Relaxed crystal structures

SnNb2O6 (C2/c), relaxed in PBE:
{"group": "C2/c", "cell": {"a": 17.346, "b": 4.922, "c": 5.673, "beta": 92.11}, "sites": [["Sn", "4e", 0, 0.2268, 0.25], ["Nb", "8f", 0.1705, 0.2421, 0.673], ["O", "8f", 0.0737, 0.0823, 0.5941], ["O", "8f", 0.1436, 0.4671, 0.9163], ["O", "8f", 0.2195, 0.0545, 0.3525]]}

TaNbO5 (P-1), relaxed in PBE:
{"group": "P-1", "cell": {"a": 6.904, "b": 4.936, "c": 5.611, "alpha": 90.29, "beta": 102.36, "gamma": 110.7}, "sites": [["Nb", "2i", 0.2765, 0.386, 0.2622], ["Ta", "2i", 0.7121, 0.0983, 0.2365], ["O", "2i", -0.0027, 0.1103, 0.2469], ["O", "2i", 0.7766, 0.3396, 0.5171], ["O", "2i", 0.2248, 0.5611, 0.9854], ["O", "2i", 0.5921, 0.7298, 0.3722], ["O", "2i", 0.4106, 0.1361, 0.1277]]}

HfNb2O7 (P63/mmc), relaxed in PBE:
{"group": "P6_3/mmc", "cell": {"a": 5.933, "c": 14.979}, "sites": [["Hf", "2a", 0, 0, 0], ["Nb", "4f", "1/3", "2/3", 0.1219], ["O", "2c", "1/3", "2/3", 0.25], ["O", "12k", 0.1659, 0.3318, 0.0803]]}

Hf2Nb2O9 (R-3m), relaxed in PBE:
{"group": "R-3m", "cell": {"a": 6.533, "c": 25.994}, "sites": [["Hf", "6c", 0, 0, 0.0753], ["Nb", "6c", 0, 0, 0.229], ["O", "3a", 0, 0, 0], ["O", "6c", 0, 0, 0.1594], ["O", "18h", 0.3546, 0.1773, 0.0812]]}

Hf4Nb2O13 (P-1), relaxed in PBE:
{"group": "P-1", "cell": {"a": 10.896, "b": 5.389, "c": 5.328, "alpha": 91.1, "beta": 85.21, "gamma": 91.36}, "sites": [["Hf", "2i", 0.0996, 0.5632, 0.2276], ["Hf", "2i", 0.1069, 0.9599, 0.7517], ["Nb", "2i", 0.3276, 0.4152, 0.484], ["O", "2i", 0.0401, 0.2673, -0.0072], ["O", "2i", 0.016, 0.2401, 0.4991], ["O", "2i", 0.1842, 0.8391, 0.0525], ["O", "2i", 0.2039, 0.6446, 0.5694], ["O", "2i", 0.2792, 0.3781, 0.1709], ["O", "2i", 0.2734, 0.1309, 0.641], ["O", "1h", 0.5, 0.5, 0.5]]}

HfNb2O7 (R-3m), relaxed in PBE:
{"group": "R-3m", "cell": {"a": 5.933, "c": 22.468}, "sites": [["Hf", "3a", 0, 0, 0], ["Nb", "6c", 0, 0, 0.4146], ["O", "3b", 0, 0, 0.5], ["O", "18h", 0.1659, 0.3318, 0.0535]]}
